Relaxed structures: AuLu on amorphous Al2O3

The learned potential PET-MAD made the oxide and the electrode by melting and quenching. DFT then relaxed the atoms toward forces of 0.1 eV/Å.

A periodic stack of oxide and electrode (Al58Au26Lu26O87), relaxed in r2SCAN:
197
Lattice="10.5 0 0 0 10.5 0 0 0 26.5645" pbc="T T T"
O 9.745 10.06 0.02
O 7.213 8.296 0.201
Al 9.577 3.21 0.504
O 1.542 5.76 0.597
O 6.596 5.562 0.759
Al 10.401 6.2 0.773
O 3.993 1.621 1.249
O 0.884 3.077 1.156
O 3.797 4.497 1.223
O 8.763 1.789 1.323
O 2.065 9.431 1.424
O 6.25 3.092 1.452
O 9.496 4.78 1.456
O 6.368 0.113 1.59
Al 4.587 10.313 1.572
Al 9.621 0.233 1.675
Al 7.105 1.647 1.949
O 10.41 7.569 1.949
Al 6.936 8.892 1.889
Al 4.569 3.087 2.035
Al 2.468 5.387 2.009
O 5.152 8.519 2.022
O 0.525 0.926 2.399
Al 6.65 5.758 2.525
Al 1.452 8.198 2.502
O 8.639 9.471 2.455
O 2.733 7.025 2.721
O 7.459 7.315 2.744
Al 1.035 2.743 2.914
Al 2.034 0.208 3.012
Al 9.235 4.591 3.219
Al 4.365 7.525 3.233
Al 9.099 7.753 3.239
O 3.801 10.434 3.199
O 7.509 4.502 3.449
O 5.139 5.937 3.433
O 1.86 4.508 3.46
O 7.136 1.771 3.665
O 4.952 3.313 3.749
O 2.172 1.812 3.892
O 10.06 3.164 3.862
O 9.726 6.082 3.857
O 1.196 9.322 3.89
Al 6.775 3.307 4.589
O 4.311 8.414 4.745
Al 4.507 4.685 4.779
Al 4.521 10.183 4.813
O 9.336 0.438 5.034
O 9.409 8.187 4.954
Al 7.555 0.802 5.142
Al 10.46 9.541 5.234
O 6.184 10.313 5.164
Al 9.73 2.181 5.336
Al 1.978 5.098 5.305
O 3.484 6.033 5.4
Al 2.419 1.991 5.642
Al 9.673 6.502 5.604
O 8.035 2.531 5.738
O 3.057 3.662 5.784
O 5.872 4.333 5.886
O 3.425 0.536 5.966
O 0.831 6.144 6.112
O 0.723 1.968 6.228
O 8.328 5.675 6.192
Al 4.229 7.437 6.188
O 0.67 9.425 6.804
O 5.735 6.985 6.92
Al 6.843 5.556 7.019
O 3.479 8.476 7.41
Al 3.562 10.393 7.803
Lu 4.648 3.463 7.938
Au 5.984 0.788 8.033
Lu 0.439 0.67 8.086
Lu 1.421 7.762 8.06
Lu 5.351 7.747 8.944
Au 8.996 6.942 8.991
Au 2.124 3.055 9.109
Au 8.152 9.896 9.174
Au 6.54 5.035 9.423
Au 3.212 5.703 9.509
Lu 7.804 2.472 9.566
Au 0.323 9.173 10.266
Lu 0.377 5.216 10.399
Au 10.432 2.27 10.542
Lu 2.499 0.619 10.614
Lu 5.793 0.13 10.726
Au 4.528 2.938 10.841
Lu 8.333 8.111 11.537
Au 8.066 5.237 11.735
Au 8.28 0.749 12.02
Lu 4.997 5.865 11.967
Au 4.28 8.621 12.167
Au 2.15 6.094 12.557
Lu 6.348 2.722 12.937
Au 0.991 1.121 13.034
Lu 9.617 3.366 13.039
Lu 1.26 8.771 12.96
Au 4.042 0.831 13.366
Lu 2.853 3.442 13.402
Lu 6.245 9.54 14.057
Au 9.181 8.383 14.26
Lu 7.648 6.05 14.506
Au 5.063 4.783 14.71
Lu 9.165 0.692 14.899
Lu 3.733 7.353 14.968
Lu 0.663 5.881 15.219
Au 0.744 2.968 15.325
Au 7.641 3.231 15.382
Lu 2.154 0.467 15.559
Lu 5.089 2.057 16.131
Au 1.042 8.502 16.056
Au 6.337 7.664 16.519
Au 4.408 9.741 16.716
Au 7.144 10.325 16.731
Au 3.158 4.913 16.852
Au 9.138 5.175 17.176
Au 10.317 0.499 17.436
Lu 6.242 5.026 17.478
Lu 9.108 8.104 17.549
Lu 8.05 2.138 17.976
Lu 0.744 3.466 18.042
Lu 2.156 7.188 18.287
Al 3.654 4.095 19.141
O 2.243 3.108 19.569
Al 8.771 4.792 19.619
O 3.463 8.238 19.587
O 6.948 4.961 19.731
O 9.018 8.127 19.929
O 7.788 2.07 20.093
Al 4.949 8.927 20.118
O 6.479 9.86 20.092
O 10.076 3.476 20.321
O 1.263 7.25 20.32
O 5.968 7.43 20.398
Al 7.446 8.434 20.588
O 4.03 5.063 20.654
Al 5.693 5.696 20.711
Al 6.77 0.898 20.923
O 0.313 1.202 20.943
Al 1.311 2.806 20.994
Al 10.171 7.258 21.005
O 9.328 5.708 21.11
Al 9.217 1.909 21.19
Al 2.682 8.08 21.207
O 4.227 9.346 21.684
O 5.373 1.36 21.797
O 8.269 0.445 21.884
O 1.642 9.252 22.044
O 2.367 1.76 22.094
O 1.422 4.335 22.059
Al 1.229 0.428 22.183
Al 10.14 4.54 22.197
O 7.474 8.364 22.366
Al 2.995 5.087 22.543
O 6.009 5.693 22.507
O 3.02 6.916 22.52
Al 3.998 1.965 22.642
O 9.578 2.886 22.674
O 4.223 3.685 22.899
O 10.332 7.424 22.873
Al 6.341 7.298 23.23
Al 4.853 9.9 23.251
Al 8.111 9.909 23.324
Al 5.778 4.235 23.532
O 7.107 3.075 23.605
Al 0.859 8.717 23.557
O 0.354 10.464 23.687
O 9.435 5.067 23.81
O 6.465 10.375 23.824
O 4.948 8.182 23.882
O 4.021 0.826 24.038
Al 9.11 6.789 24.217
Al 8.876 3.358 24.255
Al 6.877 1.481 24.442
O 2.943 5.452 24.396
Al 3.461 7.201 24.404
O 8.937 8.765 24.412
O 8.57 1.009 24.556
O 7.251 6.705 24.626
O 2.104 8.479 24.879
Al 10.229 0.714 25.194
O 5.445 4.51 25.245
O 10.412 2.597 25.457
O 3.138 2.988 25.678
O 5.904 1.996 25.762
O 1.503 0.711 25.92
Al 4.217 1.447 25.859
O 8.232 3.645 25.937
Al 3.747 4.849 25.878
O 4.416 6.732 25.954
O 9.654 6.997 25.966
Al 8.835 8.603 26.143
Al 1.58 2.458 26.222
Al 6.21 6.863 26.151
Al 2.375 9.691 26.252
O 4.062 10.161 26.384
Al 6.559 3.851 26.455

A periodic stack of oxide and electrode (Al58Au26Lu26O87), relaxed in r2SCAN:
197
Lattice="10.5 0 0 0 10.5 0 0 0 27.4412" pbc="T T T"
Al 2.871 5.868 0.009
O 6.286 3.345 0.183
O 9.038 4.35 0.167
Al 0.337 0.519 0.355
O 4.04 1.302 0.444
Al 5.811 1.669 0.365
O 3.533 4.144 0.389
O 6.299 5.806 0.385
Al 3.503 10.072 0.649
O 1.682 9.831 0.669
Al 2.859 2.591 0.771
O 1.098 5.883 0.829
Al 1.032 7.803 0.862
Al 5.671 7.437 0.984
Al 7.437 4.593 1.078
O 9.707 8.069 1.16
O 3.982 6.767 1.257
Al 10.199 4.992 1.364
O 4.899 9.295 1.466
O 10.276 1.109 1.997
O 6.2 1.235 2.06
O 8.731 5.839 2.101
O 7.95 9.596 2.338
O 2.533 2.395 2.521
Al 8.432 7.754 2.499
O 1.778 7.864 2.512
Al 6.18 9.956 2.511
O 0.356 3.922 2.62
O 6.576 7.475 2.561
O 7.343 3.929 2.772
Al 3.233 6.815 2.872
Al 0.789 2.22 3.035
Al 9.084 0.248 3.08
Al 6.578 2.441 3.319
O 2.787 5.173 3.256
Al 3.341 3.543 3.714
Al 8.242 5.327 3.82
O 8.008 1.448 3.979
Al 0.838 8.315 3.951
O 10.072 9.592 3.994
Al 1.018 4.965 4.116
O 5.779 9.57 4.138
O 8.693 7.187 4.168
O 4.985 2.873 4.285
O 4.172 7.466 4.276
Al 6.047 7.502 4.342
O 0.652 1.441 4.621
O 9.759 4.772 4.691
O 6.613 5.695 4.748
O 1.083 6.7 4.721
O 1.987 3.625 4.918
O 1.846 9.304 5.013
Al 3.298 8.458 5.553
Al 0.254 10.313 5.64
Al 8.003 1.659 5.778
O 6.946 8.271 5.855
Al 5.999 9.819 5.869
Al 1.496 2.271 6.023
Al 8.552 7.507 5.959
O 6.282 1.105 6.098
Al 4.976 2.419 6.129
O 8.047 3.407 6.088
Al 6.869 4.802 6.329
O 9.19 0.563 6.405
O 10.115 8.301 6.383
O 3.325 1.892 6.491
Al 9.581 4.492 6.461
Al 0.947 7.102 6.529
O 4.478 9.294 6.538
O 8.271 5.872 6.75
O 2.618 7.507 6.886
O 1.206 0.653 7.02
O 0.216 3.114 7.034
O 5.6 3.798 7.083
O 0.333 5.632 7.188
Al 2.823 0.884 7.996
Lu 9.958 1.272 8.395
Lu 3.928 8.267 8.482
Lu 0.957 4.419 8.821
Lu 5.667 3.58 9.486
Au 7.056 9.296 9.511
Au 5.897 6.491 9.796
Au 4.936 0.606 9.938
Au 2.848 2.663 9.921
Au 8.678 3.485 9.959
Lu 9.092 7.299 10.127
Au 1.729 7.484 10.291
Lu 2.154 10.22 10.682
Au 9.821 10.117 10.782
Lu 3.278 5.274 11.274
Lu 7.453 1.17 11.388
Au 0.184 5.375 11.426
Lu 0.514 2.518 11.655
Lu 5.258 8.603 11.676
Au 8.172 8.407 12.491
Lu 8.126 4.937 12.613
Lu 3.991 1.827 12.722
Au 5.448 4.319 12.799
Lu 0.587 7.648 13.288
Au 1.253 0.096 13.377
Au 3.697 6.919 13.536
Au 1.599 4.457 13.762
Au 6.114 10.406 13.84
Au 9.508 2.701 13.995
Lu 6.463 7.545 14.555
Lu 9.038 10.401 14.581
Lu 6.835 2.546 14.812
Lu 3.245 9.274 14.915
Lu 4.006 4.715 15.436
Lu 1.496 2.026 15.521
Au 7.283 5.184 15.572
Au 4.297 1.564 15.685
Au 9.255 7.793 15.737
Lu 10.103 4.944 15.895
Au 1.882 6.863 15.986
Lu 5.913 10.016 16.739
Au 9.475 2.198 16.924
Au 4.761 7.413 16.867
Au 3.282 3.162 17.731
Lu 0.546 8.972 17.686
Au 5.692 4.78 17.878
Au 8.421 10.262 17.911
Lu 7.5 7.248 18.17
Au 10.495 6.308 18.391
Lu 6.711 2.174 18.75
Lu 3.007 5.971 18.846
Lu 0.689 3.439 18.897
Au 8.367 4.486 18.893
O 0.874 9.574 19.803
Al 10.008 0.368 19.895
O 3.39 7.898 20.03
O 6.61 7.197 20.264
O 0.218 1.994 20.401
Al 6.136 4.53 20.521
O 1.969 4.823 20.503
O 5.9 2.724 20.698
Al 4.917 7.421 20.787
O 4.557 5.52 20.883
Al 0.431 5.899 20.921
Al 2.036 8.752 20.861
O 9.437 6.951 21.373
O 9.154 10.318 21.361
Al 7.689 6.663 21.572
O 1.5 7.229 21.707
Al 3.265 4.398 21.756
Al 9.282 8.67 21.938
Al 0.504 2.691 22.005
O 6.787 0.409 22.096
O 5.048 8.651 22.058
O 2.244 2.887 22.234
O 6.984 5.169 22.195
Al 5.802 1.914 22.307
O 0.032 4.475 22.289
O 2.289 9.839 22.318
O 7.709 8.133 22.61
Al 8.412 0.967 22.81
O 4.579 3.442 22.873
O 4.389 0.88 23.015
O 10.227 1.44 23.04
Al 6.564 9.402 22.979
Al 3.961 9.571 23.145
O 7.345 2.545 23.166
O 10.352 9.019 23.239
O 3.09 5.446 23.252
Al 2.161 6.913 23.308
Al 3.273 2.15 23.482
Al 0.941 10.456 23.546
Al 7.161 4.211 23.731
Al 10.369 5.005 23.959
O 3.119 8.167 24.107
O 0.65 6.58 24.224
O 8.095 10.441 24.267
O 1.927 1.226 24.363
O 5.499 9.391 24.383
Al 4.148 4.603 24.452
O 8.694 4.715 24.556
Al 10.406 8.151 24.767
O 3.217 3.173 25.032
O 5.888 4.444 25.004
O 1.087 9.438 25.234
O 0.472 3.891 25.262
Al 1.625 2.552 25.511
Al 2.6 8.672 25.715
Al 8.212 0.657 25.849
O 9.197 7.721 25.852
O 8.967 2.139 25.969
Al 9.293 3.763 25.969
O 3.968 5.668 25.99
Al 5.73 9.515 26.091
O 3.972 9.473 26.481
O 6.516 0.577 26.584
Al 5.296 4.682 26.803
O 2.097 7.482 26.874
O 9.302 10.287 27.054
O 1.402 1.988 27.227
O 6.763 8.442 27.185
Al 8.646 8.597 27.191

A periodic stack of oxide and electrode (Al58Au26Lu26O87), relaxed in r2SCAN:
197
Lattice="10.5 0 0 0 10.5 0 0 0 27.6329" pbc="T T T"
O 4.218 5.034 0.038
Al 6.042 8.385 0.107
O 7.066 3.81 0.282
O 0.651 1.356 0.486
Al 5.374 3.748 0.463
O 7.742 7.884 0.511
Al 0.863 3.125 0.595
Al 6.001 1.001 0.882
Al 2.643 5.024 0.895
O 4.656 7.883 1.006
O 0.678 9.303 1.011
Al 8.171 3.188 1.434
O 9.919 3.685 1.488
O 7.671 1.436 1.623
O 2.421 3.365 1.557
Al 0.521 7.597 1.693
O 1.855 6.327 1.772
Al 0.987 0.286 1.922
O 4.927 1.092 2.289
O 5.085 3.715 2.252
O 9.468 6.685 2.297
Al 7.895 7.485 2.253
O 6.423 6.519 2.534
O 2.528 0.691 2.622
Al 3.623 2.456 2.575
Al 4.815 7.334 2.623
Al 9.658 4.97 2.815
Al 8.379 0.326 2.859
O 7.967 4.262 2.897
O 10.169 0.411 3.069
Al 6.25 4.814 3.127
O 7.819 9.104 3.054
Al 4.003 10.364 3.167
O 3.894 6.075 3.433
Al 2.053 6.312 3.611
O 1.066 7.881 3.6
O 4.574 8.757 3.633
O 0.577 5.109 3.849
O 3.171 2.785 4.303
O 8.214 0.993 4.462
O 4.349 0.333 4.806
O 6.018 5.007 4.831
Al 10.111 0.468 4.925
O 7.869 7.045 4.947
Al 7.844 8.746 4.91
O 2.378 6.026 5.333
Al 0.515 8.441 5.255
O 9.45 9.32 5.267
O 0.098 2.08 5.444
Al 4.227 5.763 5.358
Al 4.188 1.882 5.533
Al 1.741 2.7 5.467
Al 4.829 9.156 5.503
O 1.225 10.068 5.622
Al 0.567 5.453 5.654
Al 7.598 5.508 5.697
O 6.596 9.762 5.702
O 9.231 4.661 5.764
Al 7.154 1.053 5.86
O 4.795 7.355 6.028
O 5.819 2.26 6.05
O 0.253 7.076 6.391
O 1.213 4.023 6.5
O 2.764 1.735 6.585
O 4.166 4.405 6.629
Al 9.688 3.165 6.761
O 3.761 9.532 6.919
O 8.348 1.809 6.95
Al 2.246 10.485 7.121
Al 5.712 3.716 7.265
O 6.945 5.03 7.258
Lu 4.238 7.793 8.089
Lu 2.672 3.966 8.247
Lu 0.3 7.03 8.613
Au 6.701 9.119 8.989
Lu 8.133 1.718 9.068
Au 10.023 3.929 9.275
Lu 7.383 5.315 9.328
Au 1.385 9.489 9.38
Au 5.571 2.998 9.638
Au 2.101 1.571 9.708
Lu 4.707 0.346 10.185
Au 4.635 5.942 10.28
Au 1.681 5.552 10.504
Au 7.75 0.099 11.423
Au 7.961 3.512 11.425
Lu 6.507 7.914 11.474
Lu 2.734 8.041 11.473
Lu 9.899 8.808 11.457
Lu 3.486 3.56 11.555
Lu 0.005 1.926 11.72
Lu 10.001 5.394 12.326
Au 2.786 0.961 12.558
Lu 6.076 1.837 12.893
Au 4.835 9.511 12.909
Au 1.498 3.651 13.506
Lu 6.613 5.051 13.464
Au 8.49 7.452 13.79
Au 0.853 7.847 13.822
Au 8.645 2.884 14.104
Lu 8.567 10.438 14.238
Lu 2.967 6.017 14.368
Au 0.669 1.038 14.552
Lu 2.744 9.636 15.072
Lu 6.032 8.019 15.218
Au 5.542 0.465 15.275
Lu 3.645 2.68 15.32
Au 8.393 5.388 15.832
Au 5.234 5.218 15.942
Lu 0.147 3.647 15.957
Lu 7.179 2.692 16.54
Lu 0.341 7.154 16.681
Au 7.685 10.028 16.986
Au 2.356 4.956 17.055
Lu 10.326 0.467 17.212
Au 2.153 1.855 17.783
Au 2.195 9.373 17.79
Au 4.697 3.098 17.947
Lu 3.929 7.096 17.924
Au 6.76 7.556 17.88
Lu 4.959 0.188 18.047
Au 9.051 5.88 18.518
Lu 0.35 3.855 19.286
O 3.765 7.386 20.122
O 5.379 10.185 20.225
O 9.217 2.982 20.582
O 1.931 4.752 20.62
Al 2.505 6.396 20.867
Al 4.269 8.937 20.889
O 6.276 2.503 21.001
Al 8.992 6.538 21.016
O 1.001 7.318 20.967
O 1.086 2.171 21.109
Al 7.72 3.606 21.142
O 2.698 9.853 21.081
Al 6.429 0.713 21.226
O 7.543 5.392 21.191
Al 1.131 9.015 21.297
O 10.459 10.334 21.281
Al 9.87 1.608 21.536
O 8.483 8.124 21.502
O 8.153 0.638 21.554
O 3.478 2.321 21.597
Al 2.326 0.959 21.67
Al 2.109 3.489 21.756
Al 4.953 3.124 22.016
O 4.904 4.844 21.998
Al 8.95 9.635 22.053
O 4.713 8.485 22.544
Al 6.476 5.304 22.591
O 9.833 6.102 22.73
O 2.688 6.484 22.682
O 5.72 0.509 22.853
O 7.435 3.717 22.99
Al 0.951 6.902 23.048
O 1.003 8.665 23.061
O 10 2.243 23.257
O 1.797 0.719 23.357
O 1.996 3.617 23.506
Al 4.167 6.97 23.567
O 6.073 6.56 23.72
O 9.331 9.921 23.778
O 4.916 2.992 23.861
Al 5.101 9.603 23.957
Al 8.609 2.927 24.128
Al 0.618 10.001 24.188
Al 5.883 1.585 24.27
Al 1.179 2.13 24.33
Al 9.52 5.784 24.481
Al 3.456 3.812 24.563
O 6.798 9.199 24.677
O 7.596 1.521 24.808
O 0.697 6.299 24.817
O 3.946 8.386 24.835
O 3.922 5.51 24.905
Al 6.872 7.453 24.979
O 4.789 0.516 25.13
O 9.191 4.221 25.086
Al 8.222 10.303 25.094
O 0.377 0.977 25.427
O 8.535 7.06 25.402
O 2.754 2.517 25.599
O 1.069 9.079 25.673
Al 2.747 8.807 26.11
Al 3.745 1.228 26.374
O 5.816 7.203 26.378
Al 1.111 6.265 26.514
Al 4.268 6.337 26.455
O 9.153 9.723 26.532
O 2.68 7.111 26.757
Al 9.05 7.975 26.922
Al 0.536 10.406 26.887
O 2.807 10.368 26.937
O 1.375 4.646 27.284
O 4.917 2.115 27.485
O 10.45 7.11 27.529
O 6.139 10.083 27.607

A periodic stack of oxide and electrode (Al58Au26Lu26O87), relaxed in r2SCAN:
197
Lattice="10.5 0 0 0 10.5 0 0 0 26.8222" pbc="T T T"
Al 1.83 8.01 0.085
O 8.27 9.408 0.081
Al 3.992 0.948 0.192
O 4.828 2.501 0.236
Al 9.611 5.05 0.518
O 5.913 7.266 0.453
Al 2.374 5.38 0.615
O 5.335 10.176 0.598
O 9.047 3.34 0.722
Al 6.392 2.957 0.829
Al 4.661 8.535 0.754
Al 10.005 9.399 0.855
O 8.424 6.121 1.018
Al 7.036 10.267 0.985
O 10.084 0.607 1.071
O 7.373 1.49 1.056
O 0.699 4.926 1.239
O 2.741 6.972 1.417
Al 1.483 0.754 1.481
O 1.377 9.349 1.534
Al 6.842 6.164 1.595
O 6.016 4.526 1.749
Al 9.09 1.89 1.767
O 3.273 1.006 2.074
O 2.879 4.385 2.207
O 9.741 8.325 2.196
O 0.825 2.167 2.402
O 4.384 8.688 2.539
Al 1.206 3.887 2.626
O 7.156 9.448 2.602
Al 4.519 4.587 2.791
Al 3.346 7.328 3.02
O 7.208 6.852 3.221
Al 8.356 8.21 3.239
Al 0.613 8.811 3.295
O 8.462 1.914 3.374
O 4.647 6.204 3.507
Al 3.902 1.674 3.591
Al 5.612 9.483 3.554
O 5.448 0.716 3.894
O 4.794 3.256 3.893
O 1.887 7.688 3.949
O 0.481 10.454 3.944
O 0.326 3.678 4.147
Al 0.687 1.78 4.268
Al 7.191 1.361 4.418
O 2.493 2.143 4.634
O 9.579 8.46 4.568
Al 6.136 6.719 4.654
O 5.719 8.438 4.963
O 7.846 10.415 5.152
O 2.562 5.265 5.302
Al 9.635 10.234 5.333
O 10.396 6.013 5.413
Al 1.561 6.661 5.448
Al 5.463 3.639 5.544
O 6.13 5.254 5.611
O 10.211 1.387 5.75
O 6.747 2.455 5.722
Al 10.232 4.292 5.705
Al 2.559 3.606 5.861
O 7.783 7.094 5.97
Al 9.628 7.446 6.226
O 8.604 4.162 6.3
O 0.991 7.917 6.543
O 4.128 3.35 6.634
O 0.998 3.396 6.669
Lu 7.035 9.095 6.685
Al 7.549 5.504 6.901
O 9.394 9.261 6.944
Al 7.723 2.778 7.271
Al 0.393 1.813 7.445
O 1.332 0.217 7.487
Al 0.577 9.11 7.812
O 6.738 4.205 8.04
O 9.253 2.297 8.066
Au 6.023 0.784 8.483
Au 4.028 6.252 8.729
Lu 4.689 3.35 8.758
Lu 2.882 0.115 9.043
Au 9.387 6.195 8.956
Au 5.805 8.436 9.095
Au 1.831 2.665 9.73
Lu 9.471 3.397 9.905
Lu 6.748 5.705 9.898
Lu 8.667 8.682 10.037
Lu 1.572 5.581 10.059
Au 1.117 8.493 10.163
Au 8.287 0.971 10.513
Lu 5.8 0.031 11.177
Lu 3.898 7.563 11.222
Lu 0.454 0.659 11.541
Au 6.292 3.437 11.569
Au 6.684 7.787 12.001
Lu 3.38 3.107 12.078
Au 3.109 10.417 12.133
Au 0.433 3.545 12.32
Lu 9.402 6.223 12.443
Au 2.48 5.72 13.036
Au 9.159 9.214 13.104
Lu 1.386 8.37 13.249
Lu 8.422 1.663 13.321
Au 5.308 1.484 13.511
Lu 5.638 5.544 13.621
Au 8.204 4.281 14.052
Lu 4.928 9.148 14.16
Lu 2.632 1.142 14.83
Au 7.332 7.585 14.788
Au 3.61 3.783 15.006
Lu 0.478 3.971 15.079
Au 10.474 6.824 15.458
Au 7.174 10.478 15.503
Lu 10.061 10.137 15.743
Lu 6.371 2.665 15.784
Lu 2.827 6.4 15.894
Au 2.488 9.072 15.865
Au 9.025 2.448 16.746
Lu 8.176 5.46 16.695
Au 1.149 1.648 17.13
Au 5.192 5.345 17.088
Au 4.706 0.184 17.206
Lu 5.748 8.072 17.174
Au 8.619 8.375 17.378
Lu 3.773 2.894 17.758
Lu 7.46 0.397 18.363
Au 6.613 3.162 18.488
O 8.994 5.435 18.59
Lu 2.281 9.808 18.614
Al 10.01 6.836 19.119
Al 9.881 4.026 19.245
O 2.794 3.625 19.422
O 0.89 8.107 19.365
Al 5.247 5.526 19.571
O 0.648 5.3 19.656
O 0.24 2.443 19.878
O 8.706 0.236 20.275
Al 1.933 2.378 20.334
O 2.381 0.667 20.42
Al 2.229 5.033 20.518
O 8.889 7.48 20.472
O 8.698 3.517 20.627
O 6.661 5.595 20.644
O 3.874 5.905 20.74
Al 9.33 1.838 20.752
Al 1.385 8.056 21.019
Al 9.06 9.154 21.059
O 3.024 8.726 21.161
Al 7.381 7.048 21.546
Al 3.545 0.032 21.615
Al 7.486 4.351 21.626
O 2.022 3.549 21.723
O 1.642 6.452 21.718
O 0.194 9.063 21.893
Al 3.989 7.331 21.974
O 5.728 7.648 22.055
O 4.002 1.7 22.246
O 7.804 8.827 22.265
O 9.684 1.553 22.474
O 6.724 3.093 22.486
O 8.055 5.748 22.681
O 4.515 9.784 22.881
Al 6.213 9.214 23.041
Al 5.582 1.978 23.122
Al 3.019 3.154 23.189
Al 1.155 5.719 23.233
O 10.359 4.51 23.34
O 6.807 0.573 23.475
Al 10.496 2.766 23.562
Al 8.561 0.792 23.705
Al 0.368 8.9 23.656
O 2.615 4.882 23.791
O 0.046 7.084 23.843
O 3.46 7.434 23.757
O 1.636 2.179 24.021
Al 9.133 5.898 24.083
O 4.551 3.038 24.204
O 1.827 9.726 24.203
O 9.384 9.765 24.286
Al 3.91 9.143 24.542
O 5.759 8.619 24.731
O 9.17 2.163 24.755
Al 3.398 5.998 24.949
Al 2.223 0.782 24.968
O 5.266 5.723 25.005
O 8.035 7.141 25.027
O 3.94 0.413 25.208
Al 6.277 7.085 25.423
Al 8.935 8.551 25.529
O 9.314 4.882 25.58
Al 4.994 3.93 25.652
Al 8.489 3.346 25.822
O 6.786 3.613 26.029
O 1.908 6.459 25.983
O 0.094 8.449 26.296
O 3.423 8.616 26.32
O 3.559 4.699 26.358
O 2.108 1.085 26.693
